Relaxed structures: amorphous B57N38H5 at 3.420 g/cm³

A learned potential made each cell by melting and quenching, and DFT then relaxed it at 0 K.

A cell of the glass, at a fixed density (B58H5N39), relaxed in r2SCAN+rVV10:
102
Lattice="8.3015 0 0 0 8.3015 0 0 0 8.3015" pbc="T T T"
N 5.04 3.055 0.051
B 4.704 6.7 0.146
N 6.948 1.798 0.368
B 2.336 6.673 0.474
B 1.749 2.954 0.621
N 4.91 5.221 0.596
N 3.197 0.939 0.968
B 7.401 3.236 1.015
B 3.511 4.576 1.034
B 7.46 7.047 0.962
B 0.645 6.345 1.101
B 4.508 0.481 1.237
N 0.932 0.49 1.276
B 2.246 8.109 1.389
N 0.496 3.165 1.492
N 4.692 7.406 1.537
B 5.095 2.839 1.551
N 2.76 5.668 1.635
H 7.015 8.101 1.569
B 6.716 1.281 1.665
B 2.761 2.26 1.737
B 5.7 5.096 1.859
N 6.762 6.166 1.952
N 5.351 1.36 2.054
B 0.764 1.757 2.073
N 3.828 3.283 2.078
N 6.271 3.654 2.052
B 8.204 8.244 2.171
B 1.494 5.423 2.328
B 3.638 6.634 2.379
N 7.732 1.321 2.662
B 5.626 6.936 2.665
B 0.668 3.936 2.759
B 7.976 6.005 2.815
N 2.657 7.681 2.865
N 1.924 1.825 2.972
N 4.776 5.763 3.003
N 0.042 7.373 3.369
B 6.545 3.701 3.529
B 2.723 0.738 3.63
B 5.28 1.032 3.561
B 4.069 3.139 3.586
B 1.919 4.511 3.722
N 5.861 7.888 3.803
B 7.679 4.743 3.852
B 1.516 7.238 3.92
B 7.406 1.801 3.988
B 1.41 2.79 4.023
B 8.134 3.235 4.025
N 3.967 1.597 4.101
H 6.064 1.805 4.087
N 3.275 4.249 4.161
N 5.326 3.723 4.29
B 4.544 5.108 4.274
B 7.291 7.768 4.465
N 1.865 0.179 4.725
H 3.899 7.976 4.713
H 1.064 0.779 4.8
B 1.551 5.675 4.893
B 8.23 5.836 4.92
N 7.631 0.781 5.014
B 4.926 7.585 5
B 0.478 4.328 5.082
N 2.108 2.596 5.375
N 4.672 6.135 5.434
B 2.956 3.869 5.549
B 3.468 1.88 5.566
N 7.363 6.69 5.628
H 2.838 7.105 5.701
B 5.418 3.453 5.761
N 2.399 5.183 6.089
B 2.332 8.121 6.103
N 5.599 0.004 6.183
B 6.717 1.028 6.171
N 4.055 3.159 6.213
B 5.976 6.028 6.22
B 0.155 0.964 6.299
B 1.051 2.353 6.435
N 6.387 2.457 6.404
B 3.419 6.222 6.421
N 0.443 3.764 6.473
N 6.077 4.596 6.501
N 3.363 0.77 6.639
B 7.276 3.685 6.82
N 1.027 8.043 6.845
B 8.177 7.006 6.93
B 4.755 0.532 7.216
B 1.612 4.626 7.277
B 5.833 7.29 7.364
B 7.538 0.786 7.738
B 3.706 3.003 7.677
B 5.737 1.938 7.766
N 1.532 1.966 7.822
N 3.422 6.699 7.764
B 2.961 1.567 7.856
B 1.066 6.052 7.87
N 7.173 7.6 7.929
B 5.701 4.369 7.997
B 0.796 0.725 8.082
N 2.637 3.996 8.229
B 8.223 5.195 8.169
N 7.222 4.226 8.279

A cell of the glass, at a fixed density (B58H5N39), relaxed in r2SCAN+rVV10:
102
Lattice="8.3015 0 0 0 8.3015 0 0 0 8.3015" pbc="T T T"
N 4.311 6.116 0.099
B 7.719 2.392 0.23
B 6.769 1.108 0.549
B 6.308 4.031 0.6
B 4.816 4.851 0.738
N 6.846 6.819 0.832
N 4.44 0.068 1.09
N 0.406 5.203 1.073
N 1.062 7.511 1.07
N 2.365 3.783 1.236
B 2.336 6.609 1.317
B 3.92 7.032 1.28
B 6.05 8.16 1.329
N 4.335 2.436 1.36
B 5.818 2.584 1.36
N 0.125 2.79 1.436
B 6.204 5.478 1.429
N 2.18 1.318 1.487
B 8.205 6.605 1.457
B 3.818 3.858 1.694
B 7.799 4.169 1.654
B 1.752 5.12 1.693
B 1.178 0.358 1.893
B 1.573 2.694 1.858
B 3.674 1.244 1.968
B 7.575 1.653 1.98
N 6.341 2.176 2.725
B 3.447 6.667 2.809
N 6.011 8.152 2.835
N 0.16 0.765 2.864
N 5.848 5.6 2.905
N 8.049 6.704 2.975
B 5.141 6.938 3.094
N 3.769 4.04 3.236
N 7.747 4.223 3.172
N 1.594 5.198 3.207
H 2.548 7.75 3.291
N 1.548 2.799 3.357
B 7.453 8.02 3.402
B 5.436 1.152 3.476
N 3.743 1.393 3.471
B 7.165 5.56 3.559
B 6.927 3.079 3.743
B 2.995 5.318 3.664
B 0.945 6.392 3.674
B 0.826 4.099 3.773
B 3.008 2.877 3.852
B 5.016 4.615 3.866
B 0.709 1.702 4.013
B 2.884 0.382 4.262
N 5.878 3.621 4.593
N 7.802 2.283 4.713
B 4.751 6.949 4.695
N 7.437 8.124 4.896
N 1.543 0.896 5.022
N 5.64 1.254 4.96
N 7.088 5.746 5.03
N 1.074 6.794 5.055
N 2.977 5.412 5.235
N 3.541 7.78 5.187
N 2.674 3.1 5.324
N 0.732 4.372 5.276
B 4.469 5.425 5.327
H 5.087 0.529 5.386
B 7.035 1.14 5.418
B 6.364 7.071 5.379
B 5.274 2.572 5.514
B 6.515 4.489 5.626
B 2.42 6.7 5.633
B 0.469 8.049 5.571
B 0.118 5.687 5.669
B 8.114 3.328 5.786
B 2.113 4.403 5.838
B 2.143 1.912 6.007
B 3.782 2.647 6.092
H 3.382 1.396 6.236
N 5.318 4.88 6.441
H 4.295 6.731 6.44
B 3.598 7.826 6.708
N 5.93 2.689 6.928
H 5.751 5.674 6.908
N 6.171 7.222 6.853
B 0.232 2.456 7.128
N 8.156 5.793 7.11
N 2.383 7.087 7.102
N 0.13 8.112 7.12
B 7.579 1.026 7.202
B 7.164 3.509 7.207
N 1.69 2.286 7.435
N 2.006 4.754 7.392
B 4.907 7.081 7.426
N 3.781 3.19 7.468
B 5.119 3.867 7.495
B 5.794 1.415 7.614
B 7.36 6.939 7.597
B 0.697 5.149 7.935
B 1.416 8.012 7.886
B 4.171 0.527 7.964
B 2.432 3.537 8.019
B 2.794 6.034 8.082
B 2.272 1.123 8.247
B 4.073 2.073 8.281

A cell of the glass, at a fixed density (B60H5N39), relaxed in r2SCAN+rVV10:
104
Lattice="8.352 0 0 0 8.352 0 0 0 8.352" pbc="T T T"
N 3.223 1.118 0.034
B 3.153 3.673 0.001
B 1.743 1.849 0.138
B 6.109 8.146 0.088
N 7.258 0.806 0.167
B 7.079 6.484 0.264
B 1.054 4.633 0.533
B 8.036 7.895 0.478
N 1.825 3.295 0.612
B 2.156 7.141 0.697
N 5.489 2.301 0.757
B 7.803 3.822 0.769
B 4.387 6.74 0.827
B 4.187 4.373 0.953
B 6.466 4.808 1.014
B 7.919 5.515 1.205
N 5.049 8.056 1.221
B 3.833 0.577 1.255
B 6.72 1.624 1.347
N 1.768 5.879 1.455
B 1.219 0.596 1.727
N 7.684 2.729 1.771
N 4.227 5.658 1.793
B 5.104 3.131 1.885
N 0.182 7.949 1.859
B 1.938 2.94 2.092
B 2.635 0.025 2.182
B 0.558 2.074 2.218
B 0.65 6.585 2.177
B 3.55 3.23 2.262
N 5.996 4.217 2.302
B 2.851 5.492 2.446
B 5.764 8.076 2.532
N 6.607 0.876 2.608
B 3.146 1.591 2.585
H 0.582 4.243 2.703
B 5.436 5.483 2.754
N 6.492 6.66 2.823
B 7.939 0.553 2.896
N 4.437 2.271 2.936
N 2.6 4.042 2.95
B 7.073 3.497 2.954
B 7.783 5.903 3.021
N 8.168 4.447 3.333
B 3.349 7.704 3.525
B 2.184 0.582 3.695
N 2.939 6.305 3.68
N 0.602 6.656 3.684
N 4.798 8.017 3.721
B 0.724 1.45 3.826
H 3.778 5.904 4.118
B 5.799 6.917 4.115
N 6.424 2.936 4.186
N 5.261 5.603 4.165
B 0.486 8.065 4.23
B 4.981 2.422 4.276
B 2.727 3.695 4.463
B 1.79 6.104 4.565
B 0.379 4.124 4.661
B 4.682 0.735 4.854
N 0.373 2.522 4.9
N 4.159 3.719 4.898
N 1.701 4.642 5.028
B 3.068 0.908 5.173
B 7.304 2.317 5.184
B 6.577 3.942 5.29
B 4.835 4.951 5.251
N 6.5 7.296 5.344
N 2.629 2.342 5.524
N 7.718 4.813 5.531
B 7.565 8.289 5.572
B 0.492 7.422 5.894
B 7.473 6.334 5.965
B 2.112 6.952 5.953
B 5.193 7.577 6.02
N 7.051 1.222 6.118
H 6.925 3.099 6.101
H 5.717 4.232 6.057
B 1.311 2.565 6.161
B 3.757 3.174 6.19
B 5.508 1.135 6.29
N 4.566 6.062 6.307
N 2.668 8.324 6.333
B 1.652 4.175 6.508
B 1.268 0.153 6.935
N 4.906 2.434 6.888
B 3.209 5.894 6.95
N 3.051 4.342 7.013
B 7.818 4.611 7.034
B 1.101 6.431 7.15
N 0.924 1.568 7.274
N 6.923 5.843 7.273
N 5.187 8.322 7.266
B 7.777 1.716 7.432
N 0.842 5.037 7.439
B 5.471 5.642 7.44
B 3.606 8.283 7.485
N 7.419 3.261 7.722
B 5.871 3.15 7.909
N 1.026 7.568 8.129
B 4.141 2.263 8.183
N 3.321 6.921 8.194
H 5.265 6.46 8.349
N 5.393 4.489 8.35

A cell of the glass, at a fixed density (B58H5N39), relaxed in r2SCAN+rVV10:
102
Lattice="8.3015 0 0 0 8.3015 0 0 0 8.3015" pbc="T T T"
B 2.008 5.167 0.084
B 2.725 7.953 0.144
B 0.245 0.754 0.239
N 2.819 3.856 0.326
N 0.586 4.842 0.329
B 7.376 4.752 0.506
B 0.802 2.324 0.624
B 5.158 2.633 0.616
B 4.339 4.179 0.634
N 3.269 0.901 0.819
N 6.817 6.103 0.796
N 6.426 1.905 0.887
N 4.5 5.62 0.958
B 7.955 6.958 1.146
H 2.204 5.541 1.206
N 5.321 7.924 1.213
N 7.805 0.084 1.391
B 2.035 1.413 1.391
B 7.704 2.602 1.523
B 2.064 3.208 1.516
N 2.888 7.197 1.484
B 5.624 6.487 1.607
B 6.362 0.626 1.661
B 3.949 8.238 1.712
N 7.331 4.052 1.836
B 3.276 5.839 1.756
N 4.878 3.428 1.868
B 0.482 4.804 1.867
N 0.54 6.313 2.12
H 2.862 2.436 2.219
B 1.778 7.302 2.392
N 1.592 0.53 2.503
B 6.035 4.015 2.606
N 1.512 4.068 2.633
B 0.163 0.612 2.699
N 8.131 2.093 2.898
B 4.055 2.749 2.865
N 3.938 0.077 3.2
N 6.123 0.883 3.175
B 2.739 4.913 3.229
N 5.764 6.673 3.165
B 2.54 0.171 3.606
B 4.701 1.334 3.558
B 0.169 6.503 3.552
B 4.447 7.08 3.633
B 0.764 3.17 3.694
B 6.239 5.412 3.672
N 7.971 7.88 3.732
N 3.636 3.837 3.754
B 7.064 1.881 3.859
B 6.495 7.934 3.871
B 1.82 6.882 4.093
B 5.001 4.166 4.27
N 7.555 5.5 4.275
N 1.811 2.459 4.485
N 2.491 5.733 4.591
B 5.985 2.863 4.676
B 8.138 4.137 4.802
B 2.928 3.232 4.945
B 3.839 6.337 4.909
B 0.652 7.608 4.869
N 4.898 1.588 5.067
B 1.295 1.338 5.167
N 8.062 1.312 5.18
B 2.309 8.215 5.163
N 4.783 5.216 5.337
N 6.16 7.92 5.388
N 6.966 3.5 5.646
H 6.11 6.951 5.677
B 7.823 5.888 5.788
N 3.628 7.631 5.838
B 4.928 0.323 5.896
B 4.099 2.388 5.921
H 7.457 2.65 5.881
B 1.939 5.243 5.947
N 0.523 4.811 6.033
B 7.439 0.164 6.083
N 0.039 7.248 6.114
B 4.17 4.033 6.181
N 2.718 4.079 6.199
B 0.39 1.778 6.568
B 1.961 0.916 6.663
B 5.342 5.256 6.742
N 6.751 5.685 6.689
N 3.117 1.888 6.982
B 6.741 4.157 7.026
N 2.095 6.13 7.199
B 3.389 7.056 7.249
N 7.632 1.027 7.324
B 2.39 3.16 7.321
B 0.94 7.094 7.291
N 5.155 0.733 7.355
B 0.19 4.127 7.395
N 0.906 2.855 7.456
B 5.247 3.572 7.461
B 6.34 1.62 7.718
N 1.419 0.056 7.815
B 4.627 6.229 7.843
B 6.327 6.569 7.759
B 5.421 7.789 8.032
B 4.09 1.571 8.121
H 0.214 6.777 8.262

A cell of the glass, at a fixed density (B60H6N40), relaxed in r2SCAN+rVV10:
106
Lattice="8.3867 0 0 0 8.3867 0 0 0 8.3867" pbc="T T T"
N 1.987 3.409 0.113
B 7.929 3.573 0.098
B 5.523 4.714 0.055
N 0.148 2.121 0.201
B 0.967 4.551 0.158
B 4.691 7.306 0.461
H 6.973 7.649 0.473
N 2.605 1.004 0.599
B 7.346 1.335 0.671
N 6.458 3.612 0.679
B 7.041 6.428 0.748
N 0.808 7.917 0.741
B 3.232 3.741 0.79
N 3.157 7.012 0.795
B 1.461 2.162 0.876
N 5.532 6.06 0.903
B 4.019 1.394 0.988
H 1.174 6.464 0.953
H 5.844 0.47 1.209
B 7.905 8.251 1.182
N 0.989 5.521 1.278
B 2.208 8.119 1.321
N 4.935 0.061 1.425
N 3.751 2.643 1.842
N 3.135 4.745 1.824
B 3.472 6.063 1.751
B 8.059 5.573 1.854
B 7.029 1.34 2.231
B 6.506 3.657 2.316
B 5.538 5.814 2.341
N 1.207 2.257 2.356
B 1.753 4.925 2.375
N 7.75 0.181 2.668
B 4.006 3.889 2.674
N 7.789 4.348 2.711
B 7.652 7.103 2.672
B 0.862 3.644 2.83
N 5.382 4.482 2.833
N 2.337 7.993 2.835
B 2.665 2.167 2.86
B 5.056 7.741 2.856
N 4.125 6.465 2.985
N 6.405 2.327 3.058
N 6.3 6.797 3.105
B 0.411 1.205 3.21
B 3.126 0.716 3.511
N 1.755 5.784 3.665
B 2.8 6.814 3.675
B 1.509 0.262 3.823
B 4.636 0.428 3.915
B 0.477 6.571 3.917
B 5.252 1.944 4.002
B 4.589 5.28 4.006
N 3.553 4.238 4.118
H 6.809 8.365 4.112
B 7.964 4.479 4.296
N 0.932 3.785 4.351
B 2.542 2.015 4.464
B 6.929 2.411 4.492
N 8.178 1.593 4.569
B 2.164 4.612 4.648
B 6.523 6.577 4.614
B 4.073 2.956 4.658
N 7.875 5.875 4.786
N 0.831 7.797 4.821
B 1.002 2.454 4.987
B 3.581 0.021 5.141
N 5.368 5.756 5.125
N 3.048 7.073 5.092
N 6.72 8.052 5.08
N 7.063 3.731 5.202
B 5.479 0.495 5.265
B 8.105 0.245 5.401
B 5.851 4.45 5.843
B 1.78 7.16 5.786
B 5.768 2.039 5.863
B 3.105 2.219 6.004
N 4.85 3.21 6.006
N 2.38 4.596 6.214
B 8.368 5.891 6.197
N 3.357 0.876 6.375
N 0.812 2.658 6.414
B 7.795 3.246 6.55
B 4.805 6.092 6.551
H 7.536 6.875 6.754
N 8.277 0.349 6.891
N 6.756 2.184 6.909
B 2.107 3.279 6.936
B 1.321 5.32 6.86
B 4.677 0.581 6.988
N 5.976 5.243 7.14
B 3.463 5.256 7.087
N 2.022 7.607 7.155
B 0.795 1.496 7.281
B 4.197 2.987 7.31
B 8.274 4.702 7.313
H 6.237 0.009 7.385
N 4.595 7.476 7.365
B 2.311 0.714 7.467
B 7.04 0.826 7.502
B 7.249 5.939 7.513
B 3.078 6.746 7.715
B 0.807 7.987 7.74
N 4.741 1.775 8.077
N 4.133 4.197 8.115
B 6.142 2.263 8.341
